Relaxed surfaces of BaZnBiSb (I4/mmm)

Miller indices refer to the conventional cell with roughly a = 4.7 Å, c = 23.6 Å. A slab's termination, or an adsorbate's site, needn't be the most stable one. Unless it was free, the lattice is the bulk crystal's, which may come from another functional.

A (105) slab (16 Ba, 16 Bi, 16 Sb and 16 Zn atoms), relaxed in r2SCAN+rVV10 with the first 26 atoms held:
64
Lattice="9.11 0 0 -2.2775 16.4407 0 0 0 28.9418" pbc="T T F"
Ba 2.278 8.05 12.473
Ba 6.833 8.05 12.473
Sb 2.278 1.573 12.568
Sb 6.833 1.573 12.568
Bi 2.278 11.708 12.828
Bi 6.833 11.708 12.828
Sb 0 5.402 13.088
Sb 4.555 5.402 13.088
Ba 2.278 15.366 13.183
Ba 6.833 15.366 13.183
Zn 0 2.699 13.65
Zn 4.555 2.699 13.65
Bi 0 10.131 14.471
Bi 4.555 10.131 14.471
Zn 2.278 1.122 15.292
Zn 6.833 1.122 15.292
Ba 2.278 4.895 15.758
Ba 6.833 4.895 15.758
Sb 0 14.859 15.854
Sb 4.555 14.859 15.854
Bi 2.278 8.553 16.114
Bi 6.833 8.553 16.114
Sb 0 2.247 16.373
Sb 4.555 2.247 16.373
Ba 2.278 12.211 16.469
Ba 6.833 12.211 16.469
Bi 4.555 16.201 8.162
Zn 2.279 7.228 9.015
Zn 6.83 7.263 9.037
Sb 2.279 4.604 9.194
Sb 6.831 4.642 9.199
Ba 2.269 11.205 9.348
Bi 2.138 14.826 9.322
Bi 6.972 14.819 9.315
Ba 6.839 11.193 9.351
Sb 0.009 8.489 9.577
Sb 4.545 8.499 9.575
Ba -0.049 2.048 9.918
Ba 4.604 2.048 9.92
Zn 0.003 5.727 10.31
Zn 4.552 5.73 10.316
Bi 4.557 13.444 10.982
Bi -0.002 13.267 11.318
Zn 2.277 4.297 11.943
Zn 6.832 4.309 11.947
Zn 2.278 15.965 16.998
Zn 6.833 15.952 16.995
Bi 4.557 6.994 17.624
Bi -0.002 6.817 17.96
Zn 0.003 14.532 18.625
Zn 4.552 14.535 18.632
Ba 2.228 1.773 19.022
Ba 6.882 1.773 19.024
Sb 0.01 11.763 19.367
Sb 4.546 11.772 19.365
Bi 2.417 5.435 19.62
Bi 6.693 5.442 19.626
Ba 2.286 9.057 19.594
Ba 6.826 9.069 19.591
Sb 6.834 15.619 19.743
Sb 2.276 15.658 19.748
Zn 2.276 13.033 19.927
Zn 6.835 12.999 19.905
Bi 0 4.06 20.78

A (105) slab (8 Ba, 8 Bi, 8 Sb and 8 Zn atoms), relaxed in r2SCAN+rVV10 with the first 14 atoms held:
32
Lattice="4.555 0 0 -2.2775 16.4407 0 0 0 28.1204" pbc="T T F"
Zn 2.278 4.277 12.007
Ba 2.278 8.05 12.473
Sb 2.278 1.573 12.568
Bi 2.278 11.708 12.828
Sb 0 5.402 13.088
Ba 2.278 15.366 13.183
Zn 0 2.699 13.65
Bi 0 10.131 14.471
Zn 2.278 1.122 15.292
Ba 2.278 4.895 15.758
Sb 0 14.859 15.854
Bi 2.278 8.553 16.114
Sb 0 2.247 16.373
Ba 2.278 12.211 16.469
Bi 0 16.244 7.912
Zn 2.278 7.297 9.045
Sb 2.278 4.688 9.237
Ba 2.278 11.211 9.321
Bi 2.278 14.898 9.359
Sb 0 8.556 9.597
Ba 0 2.091 9.852
Zn 0 5.77 10.326
Bi 0 13.191 11.325
Zn 2.278 15.949 16.977
Bi 0 6.694 17.974
Zn 0 14.514 18.628
Ba 2.278 1.713 18.916
Sb 0 11.762 19.386
Bi 2.278 5.397 19.602
Ba 2.278 9.007 19.597
Sb 2.278 15.64 19.742
Zn 2.278 13.006 19.934

A (101) slab (6 Ba, 6 Bi, 6 Sb and 6 Zn atoms), relaxed in r2SCAN+rVV10 with the first 8 atoms held:
24
Lattice="4.555 0 0 -2.2775 12.075 0 0 0 28.3959" pbc="T T F"
Bi 2.278 11.645 12.373
Sb 2.278 3.86 13.197
Zn 0 5.393 13.492
Ba 2.278 8.383 14.066
Bi 0 11.216 14.61
Ba 0 1.974 15.154
Zn 2.278 4.964 15.728
Sb 0 6.496 16.023
Bi 0 0.209 7.858
Sb 2.278 5.054 8.68
Zn 0 6.079 9.46
Ba 2.278 9.043 9.511
Bi 0 11.891 9.848
Ba 0 2.736 10.479
Zn 2.278 5.841 11.31
Sb 0 7.517 11.695
Bi 2.278 10.854 17.176
Sb 2.278 2.866 17.547
Zn 0 4.542 17.921
Ba 2.278 7.611 18.646
Bi 0 10.521 19.275
Ba 0 1.331 19.648
Zn 2.278 4.307 19.777
Sb 0 5.324 20.561

A (103) slab (6 Ba, 6 Bi, 6 Sb and 6 Zn atoms), relaxed in r2SCAN+rVV10 with the first 8 atoms held:
24
Lattice="4.555 0 0 -2.2775 13.6859 0 0 0 27.107" pbc="T T F"
Bi 2.278 12.549 11.847
Ba 2.278 8.912 12.38
Zn 2.278 5.137 12.833
Sb 0 6.49 13.613
Bi 0 11.412 13.82
Sb 2.278 2.648 14.028
Zn 0 4 14.807
Ba 0 0.225 15.26
Bi 0 0.988 7.804
Ba 2.278 11.109 8.529
Zn 2.278 7.316 9.241
Sb 0 8.661 9.477
Bi 2.278 0.038 9.582
Sb 2.278 4.844 10.049
Zn 0 6.147 10.855
Ba 0 2.487 11.198
Bi 2.278 10.198 16.028
Ba 2.278 6.649 16.354
Zn 2.278 3.023 16.757
Sb 0 4.318 17.612
Bi 0 9.185 17.904
Sb 2.278 0.505 18.188
Zn 0 1.853 18.403
Ba 2.278 11.774 19.067

A (102) slab (10 Ba, 10 Bi, 10 Sb and 10 Zn atoms), relaxed in r2SCAN+rVV10 with the first 17 atoms held:
40
Lattice="4.555 0 0 0 25.4061 0 0 0 27.4647" pbc="T T F"
Sb 0 3.725 11.62
Ba 2.278 11.313 12.095
Ba 0 17.813 12.152
Sb 2.278 25.401 12.627
Zn 0 1.452 13.186
Bi 2.278 7.803 13.186
Zn 0 14.155 13.186
Bi 2.278 20.506 13.186
Sb 2.278 15.612 13.746
Ba 0 23.199 14.221
Ba 2.278 4.294 14.278
Sb 0 11.881 14.753
Zn 2.278 0.635 15.313
Bi 0 6.986 15.313
Zn 2.278 13.338 15.313
Bi 0 19.689 15.313
Sb 0 2.092 15.872
Ba 0 19.354 8.066
Sb 2.278 1.894 8.255
Bi 2.278 22.097 8.801
Zn 0 2.831 9.117
Zn 0 15.725 9.309
Sb 2.278 17.088 9.296
Ba 0 24.841 9.892
Ba 2.278 5.835 10.146
Sb 0 13.407 10.475
Bi 0 21.401 10.817
Zn 2.278 2.19 10.992
Bi 0 8.506 11.148
Zn 2.278 14.821 11.103
Ba 2.278 9.802 16.377
Ba 0 16.159 16.569
Sb 2.278 23.82 17.069
Zn 0 25.189 17.078
Bi 2.278 6.336 17.263
Zn 0 12.744 17.271
Bi 2.278 18.813 17.708
Sb 2.278 13.677 18.083
Ba 0 21.562 18.388
Bi 0 18.183 19.636

A (114) slab (8 Ba, 8 Bi, 8 Sb and 8 Zn atoms), relaxed in r2SCAN+rVV10 with the first 16 atoms held:
32
Lattice="6.4418 0 0 3.2209 13.495 0 0 0 25.6308" pbc="T T F"
Sb 3.221 5.044 10.73
Zn 1.61 2.904 11.4
Zn 4.831 2.904 11.4
Ba 6.442 6.348 11.438
Bi 4.831 9.651 11.4
Bi 8.052 9.651 11.4
Ba 3.221 12.955 11.362
Sb 3.221 0.764 12.07
Sb 6.442 3.507 13.56
Zn 1.61 1.366 14.231
Zn 4.831 1.366 14.231
Bi 4.831 8.114 14.231
Bi 8.052 8.114 14.231
Ba 6.442 11.417 14.192
Ba 3.221 4.81 14.269
Sb 3.221 12.721 14.901
Sb 6.442 6.419 7.712
Ba 3.221 7.854 8.529
Ba 3.221 0.866 8.664
Bi 4.842 11.087 8.717
Bi 8.042 11.087 8.717
Zn 1.376 4.541 8.799
Zn 5.066 4.541 8.799
Sb 6.442 2.243 9.189
Sb 3.221 2.027 16.441
Zn 5.066 13.224 16.832
Zn 7.817 13.224 16.832
Bi 1.6 6.678 16.914
Bi 4.842 6.678 16.914
Ba 6.442 3.404 16.967
Ba 3.221 9.911 17.102
Sb 6.442 11.346 17.919

A (107) slab (8 Ba, 8 Bi, 8 Sb and 8 Zn atoms), relaxed in r2SCAN+rVV10 with the first 12 atoms held:
32
Lattice="4.555 0 0 -2.2775 19.8692 0 0 0 27.3537" pbc="T T F"
Ba 2.278 3.528 11.702
Sb 0 0.815 11.871
Zn 2.278 17.926 11.978
Bi 2.278 7.077 12.657
Zn 0 16.098 13.337
Sb 0 13.339 13.444
Ba 2.278 10.626 13.613
Bi 0 5.25 14.017
Ba 0 19.743 14.421
Sb 2.278 17.03 14.589
Zn 2.278 14.271 14.696
Bi 2.278 3.422 15.376
Sb 2.278 1.036 7.938
Zn 2.278 3.665 8.164
Ba 2.278 18.491 8.581
Sb 0 4.722 8.978
Zn 0 1.97 9.178
Ba 2.278 7.398 9.178
Bi 2.278 10.907 9.768
Zn 2.278 0.061 10.601
Sb 0 16.996 10.672
Bi 0 9.325 11.142
Ba 2.278 14.301 11.105
Zn 0 12.463 16.133
Ba 2.278 6.959 16.187
Sb 0 9.635 16.357
Bi 0 1.859 16.73
Zn 2.278 10.774 17.108
Ba 0 16.048 17.196
Sb 2.278 13.394 17.321
Bi 0 19.689 18.213
Bi 2.278 18.042 19.291

A (118) slab (10 Ba, 10 Bi, 10 Sb and 10 Zn atoms), relaxed in r2SCAN+rVV10 with the first 10 atoms held:
40
Lattice="6.4418 0 0 3.2209 17.5102 0 0 0 26.5887" pbc="T T F"
Ba 3.221 0.505 12.145
Ba 6.442 9.368 12.263
Sb 6.442 1.51 13.237
Zn 1.61 3.752 13.294
Zn 4.831 3.752 13.294
Bi 4.831 12.507 13.294
Bi 8.052 12.507 13.294
Sb 6.442 5.994 13.352
Ba 3.221 15.645 14.326
Ba 3.221 6.998 14.444
Ba 6.442 14.115 8.059
Sb 6.442 6.153 8.777
Sb 6.442 10.607 8.768
Bi 4.876 17.149 8.883
Bi 8.008 17.149 8.883
Zn 5.068 8.39 9.181
Zn 7.816 8.39 9.181
Ba 6.442 2.802 9.957
Ba 3.221 11.594 10.181
Sb 3.221 3.853 11.007
Zn 1.586 6.032 11.015
Zn 4.856 6.032 11.015
Bi 4.8 14.905 11.045
Bi 8.084 14.905 11.045
Sb 3.221 8.305 11.144
Sb 6.442 16.709 15.444
Bi 4.863 10.108 15.544
Bi 8.021 10.108 15.544
Zn 1.586 1.471 15.574
Zn 4.856 1.471 15.574
Sb 3.221 3.651 15.582
Ba 6.442 13.42 16.408
Ba 6.442 4.701 16.632
Zn 4.595 16.624 17.407
Zn 8.289 16.624 17.407
Bi 1.655 7.864 17.706
Bi 4.787 7.864 17.706
Sb 6.442 1.35 17.812
Sb 3.221 14.406 17.821
Ba 3.221 10.899 18.53

A (100) slab (10 Ba, 10 Bi, 10 Sb and 10 Zn atoms), relaxed in r2SCAN+rVV10 with the first 16 atoms held:
40
Lattice="4.555 0 0 0 23.7166 0 0 0 27.1876" pbc="T T F"
Bi 2.278 0 12.455
Ba 0 2.885 12.455
Zn 2.278 5.929 12.455
Sb 0 7.49 12.455
Bi 2.278 11.858 12.455
Sb 0 16.227 12.455
Zn 2.278 17.787 12.455
Ba 0 20.832 12.455
Bi 0 0 14.733
Sb 2.278 4.368 14.733
Zn 0 5.929 14.733
Ba 2.278 8.974 14.733
Bi 0 11.858 14.733
Ba 2.278 14.743 14.733
Zn 0 17.787 14.733
Sb 2.278 19.348 14.733
Bi 2.278 0 7.735
Sb 0 7.154 7.737
Sb 0 16.563 7.737
Ba 0 2.984 7.975
Ba 0 20.733 7.975
Zn 2.278 6.004 8.296
Zn 2.278 17.713 8.296
Bi 0 0 9.868
Ba 2.278 9.018 10.112
Ba 2.278 14.699 10.112
Zn 0 5.933 10.195
Zn 0 17.784 10.195
Sb 2.278 4.211 10.266
Bi 0 11.858 10.307
Sb 2.278 19.505 10.266
Zn 2.278 6.123 16.757
Bi 2.278 11.858 16.793
Zn 2.278 17.593 16.757
Ba 0 2.914 17.022
Ba 0 20.802 17.022
Sb 0 7.304 17.149
Sb 0 16.413 17.149
Bi 2.278 0 17.224
Bi 0 0 19.254

A (116) slab (10 Ba, 10 Bi, 10 Sb and 10 Zn atoms), relaxed in r2SCAN+rVV10 with the first 15 atoms held:
40
Lattice="6.4418 0 0 0 15.2966 0 0 0 27.8723" pbc="T T F"
Bi 1.61 8.176 11.908
Bi 4.831 8.176 11.908
Ba 3.221 11.429 12.482
Sb 0 1.737 12.894
Zn 1.61 14.807 13.156
Zn 4.831 14.807 13.156
Sb 0 12.579 13.419
Ba 3.221 2.887 13.831
Bi 1.61 6.141 14.405
Bi 4.831 6.141 14.405
Ba 0 9.395 14.978
Sb 3.221 14.999 15.391
Zn 1.61 12.772 15.653
Zn 4.831 12.772 15.653
Sb 3.221 10.545 15.916
Sb 0 5.49 7.824
Sb 0 1.083 8.349
Zn 1.351 3.387 8.494
Zn 5.091 3.387 8.494
Ba 3.221 6.735 8.673
Bi 1.685 10.02 9.445
Bi 4.757 10.02 9.445
Ba 0 13.355 9.978
Sb 3.221 3.672 10.418
Zn 1.575 1.432 10.55
Zn 4.866 1.432 10.55
Sb 3.221 14.566 10.925
Ba 0 4.929 11.417
Ba 0 0.827 16.311
Bi 1.618 4.021 16.973
Bi 4.824 4.021 16.973
Ba 3.221 7.357 17.364
Zn 1.397 10.552 17.945
Zn 5.044 10.552 17.945
Sb 0 12.852 17.971
Sb 0 8.472 18.697
Ba 3.221 14.168 18.689
Bi 1.626 2.049 19.416
Bi 4.816 2.049 19.416
Ba 0 5.103 19.856
